Relaxed structures from a DFT study of Cd on Al's site at the intrinsic stacking fault on (111) in AlAs (F-43m)

They can include metastable forms and reference structures, such as a clean host or a free molecule. Learned potentials proposed many of the starting structures, and made any amorphous part.

A guest at one site (Al95As96Cd, charge -1), relaxed in r2SCAN:
192
Lattice="12.0466 -6.9551 0 0 13.9102 0 0 0 26.2534" pbc="T T T"
As 6.022 -3.477 2.442
As 10.041 -3.479 2.448
As 0 0 2.446
As 4.015 0 2.446
As 8.03 0.001 2.442
As 2.008 3.477 2.446
As 6.021 3.476 2.448
As 10.04 3.478 2.442
As 0 6.954 2.442
As 4.016 6.954 2.442
As 8.032 6.956 2.442
As 2.008 10.435 2.448
Al 8.029 -4.635 3.264
Al 2.008 -1.157 3.273
Al 6.023 -1.159 3.267
Al 10.037 -1.158 3.264
Al 0.002 2.317 3.273
Al 4.014 2.317 3.273
Al 8.033 2.32 3.264
Al 2.008 5.796 3.267
Al 6.026 5.797 3.264
Al 10.039 5.796 3.267
Al 0 9.271 3.264
Al 4.015 9.271 3.264
As 8.027 -4.633 5.717
As 2.008 -1.156 5.727
As 6.022 -1.158 5.722
As 10.034 -1.158 5.717
As 0.003 2.316 5.727
As 4.012 2.316 5.727
As 8.035 2.322 5.717
As 2.008 5.794 5.722
As 6.028 5.798 5.717
As 10.04 5.797 5.722
As 0.001 9.268 5.717
As 4.014 9.268 5.717
Al 10.034 -5.791 6.54
Al 8.029 -2.317 6.547
Al 12.04 -2.317 6.541
Al 6.028 1.164 6.541
Al 10.039 1.159 6.544
Al 4.022 4.638 6.541
Al 8.033 4.638 6.547
Al 2.008 8.111 6.548
Al 6.023 8.114 6.544
Al 0.002 11.585 6.54
Al 4.014 11.585 6.541
Al 2.008 1.159 6.575
As 10.03 -5.791 8.987
As 8.03 -2.318 9.002
As 12.038 -2.314 8.987
As 2.007 1.159 9.026
As 6.031 1.164 8.987
As 10.039 1.159 8.996
As 4.024 4.641 8.987
As 8.032 4.637 9.002
As 2.008 8.113 9.002
As 6.023 8.114 8.996
As 0 11.582 8.987
As 4.015 11.582 8.987
Al 10.04 -3.478 9.832
Al 4.036 -0.012 9.828
Al 8.032 0.002 9.83
Al 12.044 0 9.83
Al 2.008 3.502 9.828
Al 6.022 3.477 9.832
Al 10.04 3.476 9.83
Al 12.025 6.943 9.828
Al 4.018 6.955 9.83
Al 8.03 6.957 9.83
Al 2.008 10.434 9.832
Al 6.022 10.431 9.83
As 4.128 -0.065 12.246
As 2.008 3.607 12.246
As 11.934 6.89 12.246
As 10.052 -3.485 12.297
As 8.059 -0.008 12.293
As 12.039 0.028 12.294
As 6.01 3.47 12.297
As 10.018 3.457 12.293
As 8.003 6.947 12.293
As 4.023 6.983 12.294
As 2.008 10.448 12.297
As 6.044 10.412 12.293
Al 4.045 -2.32 13.101
Al 8.043 -2.325 13.108
Al 6.039 1.134 13.101
Cd 2.007 1.159 13.137
Al 10.039 1.159 13.119
Al 8.019 4.63 13.108
Al 12.017 4.635 13.101
Al 0.013 4.662 13.101
Al 4.002 4.663 13.101
Al 2.008 8.128 13.108
Al 6.023 8.114 13.119
Al 10.023 8.089 13.101
As 4.018 -2.311 15.58
As 8.033 -2.32 15.581
As 6.018 1.154 15.58
As 10.039 1.159 15.591
As 0.008 4.634 15.58
As 4.008 4.634 15.58
As 8.03 4.636 15.581
As 12.045 4.645 15.579
As 2.008 8.116 15.581
As 6.023 8.114 15.591
As 10.045 8.109 15.579
As 2.008 1.159 15.738
Al 6.019 -3.473 16.396
Al 10.045 -3.481 16.388
Al 0.006 0.003 16.434
Al 4.011 0.003 16.434
Al 8.025 0.001 16.396
Al 2.008 3.472 16.434
Al 6.018 3.474 16.388
Al 10.044 3.482 16.396
Al 0.002 6.949 16.396
Al 4.014 6.949 16.396
Al 8.038 6.957 16.396
Al 2.008 10.44 16.388
As 6.028 -3.477 18.863
As 10.042 -3.48 18.857
As 4.034 -0.01 18.896
As 8.033 -0.004 18.862
As 2.008 3.499 18.896
As 6.02 3.476 18.857
As 10.035 3.478 18.862
As 12.029 6.945 18.895
As 0.003 6.959 18.863
As 4.013 6.959 18.863
As 8.03 6.951 18.862
As 2.008 10.437 18.857
Al 8.035 -4.639 19.674
Al 2.008 -1.157 19.683
Al 6.035 -1.166 19.698
Al 10.043 -1.161 19.675
Al 0.002 2.317 19.683
Al 4.014 2.317 19.684
Al 8.028 2.316 19.674
Al 2.008 5.809 19.698
Al 6.02 5.794 19.674
Al 10.028 5.79 19.698
Al 0 9.278 19.674
Al 4.016 9.278 19.675
As 8.033 -4.638 22.139
As 2.008 -1.161 22.147
As 10.041 -1.16 22.139
As -0.001 2.319 22.147
As 4.017 2.319 22.147
As 8.03 2.317 22.139
As 6.022 5.795 22.139
As 0 9.276 22.139
As 4.016 9.276 22.139
As 6.031 -1.164 22.157
As 2.008 5.805 22.157
As 10.031 5.791 22.157
Al 10.039 -5.797 22.963
Al 4.017 -2.318 22.963
Al 8.038 -2.322 22.966
Al 2.008 1.159 22.961
Al 6.024 1.159 22.963
Al 10.039 1.159 22.956
Al 0.001 4.638 22.963
Al 4.015 4.638 22.963
Al 8.025 4.633 22.965
Al 2.008 8.122 22.966
Al 6.024 8.114 22.956
Al -0.001 11.592 22.963
As 10.039 -5.796 25.422
As 4.016 -2.318 25.422
As 8.035 -2.321 25.424
As 2.008 1.159 25.422
As 6.024 1.159 25.422
As 10.039 1.159 25.417
As 0 4.637 25.422
As 4.016 4.637 25.422
As 8.027 4.634 25.424
As 2.008 8.119 25.425
As 6.023 8.114 25.417
As 0 11.592 25.422
Al 6.024 -3.478 26.239
Al 10.042 -3.479 26.245
Al 0 0 26.242
Al 4.016 0 26.242
Al 8.032 0 26.239
Al 2.008 3.477 26.242
Al 6.021 3.476 26.245
Al 10.039 3.477 26.239
Al 0 6.956 26.239
Al 4.016 6.956 26.239
Al 8.031 6.955 26.239
Al 2.008 10.436 26.245

A guest at one site (Al95As96Cd, charge -1), relaxed in r2SCAN:
192
Lattice="12.0466 -6.9551 0 0 13.9102 0 0 0 26.2534" pbc="T T T"
As 6.013 -3.471 2.435
As 10.039 -3.48 2.443
As 0 0 2.448
As 4.013 0.001 2.443
As 8.031 0 2.448
As 2.008 3.475 2.443
As 6.034 3.484 2.435
As 10.041 3.479 2.443
As 0 6.942 2.435
As 4.016 6.955 2.448
As 8.034 6.956 2.443
As 2.006 10.434 2.443
Al 8.019 -4.63 3.252
Al 2.007 -1.159 3.279
Al 6.02 -1.156 3.27
Al 10.038 -1.164 3.27
Al 0 2.317 3.279
Al 4.028 2.325 3.252
Al 8.036 2.32 3.27
Al 2.009 5.791 3.27
Al 6.028 5.799 3.27
Al 10.04 5.796 3.279
Al 0 9.259 3.252
Al 4.011 9.275 3.27
As 8.013 -4.626 5.695
As 2.001 -1.155 5.73
As 6.017 -1.155 5.725
As 10.039 -1.168 5.725
As 0 2.31 5.73
As 4.034 2.329 5.695
As 8.039 2.322 5.725
As 2.009 5.788 5.725
As 6.03 5.8 5.725
As 10.046 5.8 5.73
As 0 9.252 5.695
As 4.008 9.277 5.725
Al 10.012 -5.78 6.544
Al 8.023 -2.318 6.544
Al 2.035 1.175 6.544
Al 6.028 1.166 6.544
Al 10.043 1.152 6.544
Al 4.024 4.637 6.544
Al 2.004 8.107 6.544
Al 6.019 8.121 6.544
Al 0 11.56 6.544
Al 4.006 -2.313 6.553
Al 0 4.626 6.553
Al 8.041 4.642 6.553
As 9.928 -5.732 8.955
As 4.002 -2.311 9.009
As 8.009 -2.301 9.001
As 10.035 1.13 9.001
As 2.12 1.223 8.955
As 6.051 1.17 9.001
As 0 4.621 9.009
As 8.045 4.644 9.009
As 4.038 4.655 9.001
As 2.012 8.086 9.001
As 5.996 8.125 9.001
As 0 11.463 8.955
Al 6.01 -3.47 9.821
Al 10.009 -3.476 9.811
Cd 0.001 0 9.827
Al 4.032 0.025 9.811
Al 8.032 0 9.822
Al 2.038 3.479 9.811
Al 6.037 3.485 9.821
Al 10.053 3.451 9.811
Al 0 6.94 9.821
Al 4.016 6.955 9.822
Al 8.015 6.981 9.811
Al 1.994 10.406 9.811
As 6.022 -3.477 12.294
As 10.038 -3.486 12.289
As 4.009 0.005 12.289
As 8.031 0 12.294
As 2.009 3.469 12.289
As 6.025 3.478 12.294
As 10.047 3.481 12.289
As 0 6.954 12.294
As 4.016 6.955 12.294
As 8.038 6.96 12.289
As 2.001 10.436 12.289
As 0 0 12.432
Al 10.047 -5.801 13.147
Al 4.01 -2.315 13.107
Al 8.037 -2.322 13.11
Al 2 1.154 13.147
Al 6.018 1.155 13.11
Al 10.039 1.166 13.11
Al 0 4.63 13.107
Al 4.01 4.633 13.11
Al 8.037 4.64 13.107
Al 2.008 8.121 13.11
Al 6.029 8.11 13.11
Al 0 11.601 13.147
As 10.024 -5.787 15.617
As 4.013 -2.317 15.584
As 8.03 -2.317 15.584
As 2.024 1.168 15.617
As 6.026 1.16 15.584
As 10.039 1.157 15.584
As 0 4.633 15.584
As 4.018 4.638 15.584
As 8.035 4.639 15.584
As 2.008 8.112 15.584
As 6.022 8.115 15.584
As 0 11.574 15.617
Al 6.021 -3.476 16.398
Al 10.036 -3.472 16.412
Al 0.001 0 16.391
Al 4.023 0 16.412
Al 8.032 0 16.398
Al 2.012 3.483 16.412
Al 6.027 3.479 16.398
Al 10.036 3.472 16.412
Al 0.001 6.952 16.398
Al 4.016 6.955 16.398
Al 8.025 6.955 16.412
Al 2.012 10.427 16.412
As 6.025 -3.478 18.862
As 10.039 -3.473 18.873
As 0 0 18.859
As 4.02 -0.003 18.873
As 8.031 0 18.862
As 2.008 3.483 18.873
As 6.023 3.477 18.862
As 10.035 3.475 18.873
As 0 6.956 18.862
As 4.016 6.955 18.862
As 8.027 6.952 18.873
As 2.013 10.43 18.873
Al 8.032 -4.637 19.683
Al 2.006 -1.158 19.681
Al 6.027 -1.161 19.685
Al 10.04 -1.155 19.685
Al 0 2.316 19.681
Al 4.016 2.318 19.683
Al 8.028 2.316 19.685
Al 2.008 5.8 19.685
Al 6.02 5.794 19.685
Al 10.041 5.797 19.681
Al 0 9.273 19.683
Al 4.02 9.272 19.685
As 8.031 -4.637 22.144
As 2.007 -1.159 22.141
As 6.026 -1.16 22.144
As 10.039 -1.157 22.144
As 0 2.317 22.141
As 4.016 2.318 22.144
As 8.03 2.317 22.144
As 2.008 5.798 22.144
As 6.022 5.795 22.144
As 10.04 5.796 22.141
As 0 9.273 22.144
As 4.018 9.272 22.144
Al 10.04 -5.796 22.963
Al 4.015 -2.318 22.959
Al 8.033 -2.319 22.965
Al 2.008 1.159 22.963
Al 6.023 1.158 22.965
Al 10.039 1.16 22.965
Al 0 4.636 22.959
Al 4.015 4.636 22.965
Al 8.032 4.637 22.959
Al 2.009 8.115 22.965
Al 6.025 8.113 22.965
Al 0 11.592 22.963
As 10.04 -5.797 25.42
As 4.013 -2.317 25.414
As 8.032 -2.318 25.422
As 2.007 1.159 25.42
As 6.024 1.159 25.422
As 10.039 1.159 25.422
As 0 4.633 25.414
As 4.016 4.637 25.422
As 8.034 4.638 25.414
As 2.008 8.114 25.422
As 6.024 8.114 25.422
As 0 11.593 25.42
Al 6.019 -3.475 26.237
Al 10.04 -3.478 26.243
Al 0 0 26.247
Al 4.015 -0.001 26.243
Al 8.031 0 26.246
Al 2.007 3.477 26.243
Al 6.028 3.48 26.237
Al 10.039 3.479 26.242
Al 0 6.95 26.237
Al 4.016 6.955 26.246
Al 8.032 6.954 26.243
Al 2.008 10.434 26.243

A guest at one site (Al95As96Cd, charge -1), relaxed in r2SCAN:
192
Lattice="12.0466 -6.9551 0 0 13.9102 0 0 0 26.2534" pbc="T T T"
As 10.039 -3.478 2.448
As 0 0 2.447
As 4.016 0 2.448
As 8.031 0 2.441
As 2.008 3.478 2.448
As 10.039 3.478 2.448
As 4.016 6.955 2.441
As 8.031 6.955 2.448
As 2.008 10.433 2.448
As 6.028 -3.48 2.45
As 6.02 3.475 2.45
As 0 6.96 2.45
Al 8.034 -4.638 3.271
Al 2.008 -1.159 3.268
Al 6.025 -1.159 3.264
Al 10.039 -1.158 3.264
Al 0 2.318 3.268
Al 4.013 2.317 3.271
Al 8.031 2.317 3.264
Al 2.009 5.797 3.264
Al 6.022 5.796 3.264
Al 10.04 5.796 3.268
Al 0 9.276 3.271
Al 4.017 9.272 3.264
As 8.034 -4.638 5.727
As 2.007 -1.159 5.725
As 6.024 -1.158 5.72
As 10.038 -1.159 5.72
As 0 2.317 5.725
As 4.014 2.317 5.727
As 8.032 2.317 5.72
As 2.009 5.796 5.72
As 6.023 5.797 5.72
As 10.04 5.796 5.725
As 0 9.276 5.727
As 4.015 9.272 5.72
Al 4.017 -2.319 6.541
Al 8.03 -2.318 6.544
Al 6.025 1.16 6.544
Al 10.039 1.158 6.544
Al 0 4.638 6.541
Al 4.017 4.637 6.544
Al 8.03 4.636 6.541
Al 2.008 8.113 6.544
Al 6.023 8.115 6.544
Al 10.041 -5.797 6.553
Al 2.006 1.158 6.553
Al 0 11.594 6.553
As 10.042 -5.798 9.006
As 4.018 -2.32 8.992
As 8.029 -2.317 8.996
As 2.006 1.158 9.006
As 6.026 1.161 8.996
As 10.039 1.156 8.996
As 0 4.639 8.992
As 4.019 4.638 8.996
As 8.029 4.635 8.992
As 2.008 8.111 8.996
As 6.021 8.116 8.996
As 0 11.595 9.006
Al 6.024 -3.478 9.831
Al 10.039 -3.473 9.824
Al 4.021 -0.003 9.824
Al 8.032 0 9.829
Al 2.009 3.483 9.824
Al 6.024 3.478 9.831
Al 10.035 3.475 9.824
Al 0 6.955 9.831
Al 4.016 6.955 9.829
Al 8.027 6.953 9.824
Al 2.013 10.43 9.824
Al 0.001 0 9.859
As 6.025 -3.479 12.293
As 10.039 -3.468 12.278
As 0 -0.001 12.318
As 4.025 -0.005 12.278
As 8.031 -0.001 12.289
As 2.008 3.488 12.278
As 6.022 3.476 12.294
As 10.03 3.472 12.278
As 8.022 6.95 12.278
As 0 6.957 12.293
As 4.016 6.955 12.289
As 2.017 10.427 12.278
Al 10.017 -5.784 13.119
Al 4.015 -2.318 13.122
Al 8.033 -2.317 13.123
Al 2.03 1.171 13.119
Al 6.025 1.157 13.123
Al 10.037 1.159 13.123
Al 0 4.635 13.122
Al 4.015 4.638 13.123
Al 8.032 4.637 13.122
Al 2.01 8.114 13.123
Al 6.022 8.112 13.123
Al 0 11.566 13.119
As 9.927 -5.732 15.538
As 2.121 1.224 15.537
As 0 11.462 15.538
As 4.004 -2.312 15.586
As 8.012 -2.299 15.586
As 10.032 1.132 15.586
As 6.051 1.166 15.586
As 0.001 4.623 15.586
As 8.043 4.643 15.586
As 4.036 4.656 15.586
As 2.016 8.087 15.586
As 5.997 8.121 15.586
Al 6.012 -3.471 16.394
Al 10.013 -3.476 16.387
Cd 0.001 0 16.419
Al 4.031 0.021 16.387
Al 8.032 0 16.405
Al 2.035 3.48 16.387
Al 6.036 3.484 16.394
Al 10.051 3.453 16.387
Al 0 6.941 16.394
Al 4.016 6.955 16.405
Al 8.017 6.976 16.386
Al 1.997 10.409 16.387
As 6.023 -3.478 18.86
As 10.045 -3.482 18.858
As 4.01 -0.003 18.858
As 8.032 0 18.869
As 2.002 3.474 18.858
As 6.024 3.478 18.86
As 10.04 3.484 18.858
As 0 6.954 18.86
As 4.016 6.955 18.869
As 8.038 6.952 18.858
As 2.008 10.439 18.858
As 0 0 19.016
Al 8.036 -4.64 19.669
Al 2.002 -1.156 19.711
Al 6.017 -1.157 19.674
Al 10.041 -1.167 19.675
Al 0.001 2.311 19.711
Al 4.012 2.316 19.669
Al 8.037 2.323 19.674
Al 2.007 5.788 19.674
Al 6.031 5.798 19.674
Al 10.045 5.799 19.711
Al 0.001 9.278 19.669
Al 4.01 9.278 19.674
As 8.034 -4.638 22.137
As 6.025 -1.163 22.142
As 10.041 -1.156 22.142
As 4.014 2.317 22.137
As 8.028 2.318 22.142
As 2.006 5.799 22.142
As 6.022 5.792 22.142
As 0 9.276 22.137
As 4.019 9.274 22.142
As 2.026 -1.17 22.174
As 0 2.339 22.174
As 10.021 5.785 22.174
Al 10.041 -5.797 22.962
Al 4.027 -2.325 22.977
Al 8.035 -2.32 22.954
Al 2.007 1.158 22.962
Al 6.021 1.157 22.954
Al 10.039 1.163 22.954
Al 0.001 4.649 22.977
Al 4.013 4.635 22.954
Al 8.021 4.63 22.977
Al 2.009 8.118 22.954
Al 6.027 8.112 22.954
Al 0 11.594 22.962
As 10.038 -5.795 25.426
As 4.024 -2.323 25.436
As 8.033 -2.319 25.419
As 2.009 1.16 25.426
As 6.022 1.158 25.419
As 10.039 1.161 25.419
As 0 4.646 25.436
As 4.014 4.636 25.419
As 8.024 4.632 25.436
As 2.008 8.116 25.419
As 6.025 8.113 25.419
As 0 11.59 25.426
Al 6.031 -3.482 26.245
Al 10.04 -3.477 26.242
Al 0 0 26.24
Al 4.016 -0.001 26.242
Al 8.032 0 26.234
Al 2.008 3.478 26.242
Al 6.017 3.474 26.245
Al 10.038 3.478 26.242
Al 0 6.963 26.245
Al 4.016 6.955 26.234
Al 8.031 6.954 26.242
Al 2.009 10.433 26.242

A guest at one site (Al95As96Cd, charge -1), relaxed in r2SCAN:
192
Lattice="12.0466 -6.9551 0 0 13.9102 0 0 0 26.2534" pbc="T T T"
Al 0.008 0.004 0.013
Al 4.008 0.004 0.013
Al 2.008 3.469 0.013
As 6.027 -3.478 2.445
As 10.042 -3.479 2.441
As 8.033 -0.003 2.445
As 6.021 3.476 2.441
As 10.036 3.478 2.445
As 0.002 6.958 2.445
As 4.014 6.958 2.445
As 8.03 6.952 2.445
As 2.008 10.435 2.441
As 4.034 -0.01 2.476
As 2.008 3.498 2.476
As 12.029 6.945 2.476
Al 8.034 -4.639 3.258
Al 2.008 -1.157 3.265
Al 6.034 -1.165 3.28
Al 10.042 -1.161 3.258
Al 0.002 2.317 3.265
Al 4.014 2.317 3.265
Al 8.029 2.316 3.258
Al 2.008 5.808 3.28
Al 6.021 5.795 3.258
Al 10.029 5.79 3.28
Al 0 9.277 3.258
Al 4.016 9.277 3.258
As 8.033 -4.638 5.722
As 2.008 -1.161 5.729
As 6.031 -1.163 5.739
As 10.041 -1.16 5.722
As -0.001 2.319 5.729
As 4.017 2.319 5.729
As 8.03 2.317 5.722
As 2.008 5.805 5.739
As 6.022 5.795 5.722
As 10.032 5.792 5.739
As 0 9.275 5.722
As 4.016 9.275 5.722
Al 10.039 -5.796 6.545
Al 4.017 -2.318 6.545
Al 8.038 -2.322 6.548
Al 2.008 1.159 6.543
Al 6.024 1.159 6.545
Al 10.039 1.159 6.538
Al 0.001 4.638 6.545
Al 4.016 4.638 6.545
Al 8.025 4.633 6.548
Al 2.008 8.122 6.548
Al 6.024 8.114 6.538
Al 0 11.592 6.545
As 10.039 -5.796 9.004
As 4.016 -2.319 9.004
As 8.034 -2.32 9.006
As 2.008 1.159 9.003
As 6.024 1.16 9.004
As 10.039 1.159 8.998
As 0 4.637 9.004
As 4.016 4.637 9.004
As 8.029 4.635 9.006
As 2.008 8.118 9.006
As 6.024 8.114 8.998
As 0.001 11.592 9.004
Al 6.024 -3.479 9.827
Al 10.041 -3.478 9.833
Al 0.001 0 9.829
Al 4.016 0 9.829
Al 8.033 0.001 9.827
Al 2.008 3.478 9.829
Al 6.022 3.477 9.833
Al 10.039 3.477 9.827
Al 0 6.956 9.827
Al 4.017 6.956 9.827
Al 8.031 6.956 9.827
Al 2.008 10.435 9.833
As 10.039 -3.477 12.296
As 0.001 0 12.293
As 4.015 0 12.293
As 8.032 0.002 12.291
As 12.045 -0.001 12.291
As 2.008 3.477 12.293
As 6.024 3.478 12.296
As 10.041 3.476 12.291
As 4.018 6.954 12.291
As 8.031 6.958 12.291
As 2.008 10.432 12.296
As 6.022 10.431 12.291
Al 10.039 -5.797 13.122
Al 4.016 -2.318 13.123
Al 8.027 -2.316 13.116
Al 2.008 1.159 13.126
Al 6.023 1.158 13.123
Al 10.039 1.159 13.124
Al 0.001 4.637 13.122
Al 4.015 4.637 13.122
Al 8.036 4.639 13.116
Al 2.008 8.109 13.116
Al 6.024 8.114 13.124
Al 0 11.593 13.122
As 10.042 -5.795 15.583
As 4.014 -2.317 15.583
As 8.02 -2.312 15.575
As 2.008 1.159 15.588
As 6.022 1.16 15.583
As 10.039 1.159 15.587
As 0 4.634 15.583
As 4.016 4.634 15.583
As 8.043 4.643 15.575
As 2.008 8.101 15.575
As 6.024 8.114 15.587
As 0.003 11.593 15.583
Al 6.019 -3.476 16.409
Al 10.027 -3.47 16.392
Al 0.001 0 16.418
Al 4.015 0 16.418
Al 8.028 0.003 16.409
Al 2.008 3.477 16.418
Al 6.036 3.485 16.392
Al 10.044 3.479 16.409
Al 0 6.95 16.409
Al 4.017 6.95 16.409
Al 8.035 6.958 16.409
Al 2.008 10.418 16.392
As 10.02 -3.467 18.834
As 6.042 3.488 18.834
As 2.008 10.411 18.834
As 6.017 -3.475 18.863
As 0.007 0.004 18.868
As 4.009 0.004 18.868
As 8.025 0.005 18.863
As 2.008 3.47 18.868
As 10.046 3.48 18.863
As -0.001 6.947 18.863
As 4.017 6.948 18.863
As 8.038 6.96 18.863
Al 8.027 -4.63 19.684
Al 12.019 -4.621 19.683
Al 6.015 -1.154 19.69
Al 10.031 -1.159 19.684
Al 4.044 2.334 19.683
Al 8.036 2.325 19.684
Al 2.008 5.785 19.69
Al 6.032 5.796 19.684
Al 10.049 5.801 19.69
Al 0.004 9.266 19.684
Al 4.012 9.266 19.684
Al 2.008 12.719 19.683
As 11.937 -4.574 22.094
As 6.011 -1.152 22.146
As 10.018 -1.141 22.141
As 8.058 2.328 22.141
As 12.042 2.291 22.141
As 4.126 2.382 22.095
As 2.008 5.782 22.146
As 6.045 5.814 22.141
As 10.052 5.803 22.146
As 4.021 9.246 22.141
As 8.005 9.283 22.141
As 2.008 12.624 22.095
Al 10.024 -5.773 22.943
Al 12.019 -2.317 22.943
Al 6.039 1.182 22.943
Al 4.044 4.639 22.943
Al 0.012 11.567 22.943
Al 4.004 11.567 22.943
Al 8.018 -2.311 22.953
Cd 2.009 1.159 22.964
Al 10.039 1.159 22.957
Al 8.045 4.644 22.953
Al 2.008 8.099 22.953
Al 6.024 8.114 22.958
As 10.046 -5.799 25.415
As 4.015 -2.312 25.415
As 8.031 -2.318 25.418
As 6.017 1.156 25.415
As 10.039 1.159 25.423
As 0.006 4.632 25.415
As 4.011 4.633 25.415
As 8.032 4.637 25.418
As 2.008 8.114 25.418
As 6.024 8.114 25.423
As 0.001 11.599 25.415
As 2.008 1.159 25.564
Al 6.018 -3.473 26.231
Al 10.044 -3.48 26.227
Al 8.025 0.003 26.231
Al 6.019 3.475 26.227
Al 10.046 3.482 26.231
Al 0.001 6.947 26.231
Al 4.015 6.948 26.231
Al 8.039 6.958 26.231
Al 2.008 10.438 26.227

A guest at one site (Al95As96Cd, charge -1), relaxed in r2SCAN:
192
Lattice="12.0466 -6.9551 0 0 13.9102 0 0 0 26.2534" pbc="T T T"
As 6.023 -3.477 2.444
As 10.044 -3.481 2.44
As 4.009 -0.002 2.44
As 8.031 0.001 2.448
As 2.002 3.474 2.44
As 6.024 3.479 2.444
As 10.04 3.485 2.44
As 0 6.955 2.444
As 4.015 6.956 2.448
As 8.037 6.953 2.44
As 2.007 10.44 2.44
As 0 0 2.589
Al 8.036 -4.639 3.253
Al 2 -1.154 3.292
Al 6.016 -1.155 3.256
Al 10.039 -1.166 3.256
Al 0 2.31 3.291
Al 4.011 2.317 3.253
Al 8.037 2.323 3.256
Al 2.007 5.789 3.256
Al 6.03 5.8 3.256
Al 10.047 5.801 3.291
Al 0 9.279 3.253
Al 4.009 9.279 3.256
As 8.033 -4.637 5.721
As 6.025 -1.161 5.724
As 10.04 -1.156 5.724
As 4.013 2.318 5.721
As 8.028 2.319 5.724
As 2.006 5.799 5.724
As 6.022 5.794 5.724
As 0 9.277 5.721
As 4.019 9.274 5.724
As 2.026 -1.169 5.755
As 0 2.34 5.754
As 10.021 5.786 5.754
Al 10.041 -5.796 6.544
Al 8.034 -2.319 6.537
Al 2.006 1.159 6.544
Al 6.021 1.158 6.537
Al 10.038 1.163 6.537
Al 4.013 4.636 6.537
Al 2.008 8.118 6.537
Al 6.026 8.113 6.537
Al 0 11.595 6.544
Al 4.026 -2.324 6.558
Al 0 4.649 6.558
Al 8.021 4.631 6.558
As 10.037 -5.795 9.007
As 4.023 -2.322 9.016
As 8.032 -2.318 9.001
As 2.009 1.161 9.007
As 6.022 1.159 9.001
As 10.038 1.161 9.001
As 0 4.646 9.016
As 4.014 4.637 9.001
As 8.024 4.633 9.016
As 2.008 8.116 9.001
As 6.024 8.114 9.001
As 0 11.591 9.007
Al 6.029 -3.48 9.833
Al 10.039 -3.476 9.829
Al 0 0.001 9.827
Al 4.016 0 9.829
Al 8.031 0.001 9.825
Al 2.008 3.479 9.829
Al 6.017 3.475 9.833
Al 10.038 3.478 9.829
Al 0 6.963 9.833
Al 4.016 6.956 9.825
Al 8.03 6.955 9.829
Al 2.009 10.433 9.829
As 6.026 -3.479 12.299
As 10.038 -3.477 12.296
As 0 0.001 12.295
As 4.016 0.001 12.296
As 8.031 0.001 12.293
As 2.009 3.478 12.296
As 6.02 3.477 12.299
As 10.039 3.477 12.296
As 0 6.959 12.299
As 4.015 6.956 12.293
As 8.031 6.957 12.296
As 2.007 10.433 12.296
Al 10.039 -5.796 13.122
Al 4.015 -2.318 13.117
Al 8.032 -2.317 13.123
Al 2.007 1.16 13.122
Al 6.023 1.158 13.123
Al 10.037 1.16 13.123
Al 0 4.637 13.117
Al 4.014 4.638 13.123
Al 8.031 4.637 13.117
Al 2.009 8.115 13.123
Al 6.023 8.113 13.123
Al 0 11.593 13.122
As 10.039 -5.796 15.586
As 4.013 -2.316 15.58
As 8.031 -2.317 15.587
As 2.007 1.16 15.586
As 6.024 1.16 15.588
As 10.038 1.16 15.588
As 0 4.634 15.58
As 4.016 4.638 15.587
As 8.034 4.639 15.58
As 2.008 8.115 15.588
As 6.023 8.115 15.588
As 0 11.593 15.586
Al 6.019 -3.474 16.402
Al 10.04 -3.477 16.407
Al 0 0.001 16.411
Al 4.015 0 16.407
Al 8.031 0.001 16.411
Al 2.007 3.478 16.407
Al 6.028 3.481 16.402
Al 10.039 3.479 16.407
Al 0 6.95 16.402
Al 4.016 6.956 16.411
Al 8.032 6.955 16.407
Al 2.008 10.434 16.407
As 6.012 -3.471 18.853
As 10.039 -3.479 18.861
As 0 0.001 18.865
As 4.013 0.002 18.861
As 8.031 0.001 18.866
As 2.008 3.476 18.861
As 6.034 3.485 18.853
As 10.041 3.48 18.861
As 0 6.943 18.853
As 4.015 6.956 18.866
As 8.033 6.957 18.861
As 2.006 10.435 18.861
Al 8.019 -4.629 19.669
Al 2.007 -1.158 19.696
Al 6.019 -1.155 19.688
Al 10.038 -1.163 19.688
Al 0 2.318 19.696
Al 4.028 2.326 19.669
Al 8.036 2.321 19.688
Al 2.009 5.792 19.688
Al 6.027 5.8 19.688
Al 10.04 5.797 19.696
Al 0 9.26 19.669
Al 4.011 9.276 19.688
As 8.012 -4.625 22.112
As 2.001 -1.155 22.147
As 6.017 -1.154 22.142
As 10.038 -1.166 22.142
As 0 2.311 22.147
As 4.034 2.33 22.112
As 8.038 2.322 22.142
As 2.009 5.789 22.142
As 6.03 5.801 22.142
As 10.046 5.801 22.147
As 0 9.253 22.112
As 4.008 9.277 22.142
Al 10.011 -5.779 22.961
Al 4.006 -2.312 22.969
Al 8.023 -2.318 22.962
Al 2.035 1.176 22.961
Al 6.027 1.167 22.962
Al 10.043 1.153 22.962
Al 0 4.627 22.969
Al 4.024 4.638 22.962
Al 8.04 4.643 22.969
Al 2.004 8.108 22.962
Al 6.019 8.122 22.962
Al 0 11.561 22.961
As 9.929 -5.732 25.373
As 4.003 -2.31 25.425
As 8.009 -2.3 25.42
As 10.034 1.132 25.42
As 2.118 1.224 25.373
As 6.049 1.169 25.42
As 0 4.623 25.425
As 8.043 4.645 25.425
As 4.037 4.655 25.42
As 2.013 8.087 25.42
As 5.997 8.125 25.42
As 0 11.465 25.373
Al 6.01 -3.469 26.232
Al 10.011 -3.475 26.222
Cd 0 0 26.242
Al 4.031 0.024 26.222
Al 8.031 0.001 26.236
Al 2.035 3.48 26.222
Al 6.036 3.486 26.232
Al 10.051 3.453 26.222
Al 0 6.941 26.232
Al 4.016 6.956 26.236
Al 8.015 6.979 26.222
Al 1.995 10.408 26.222
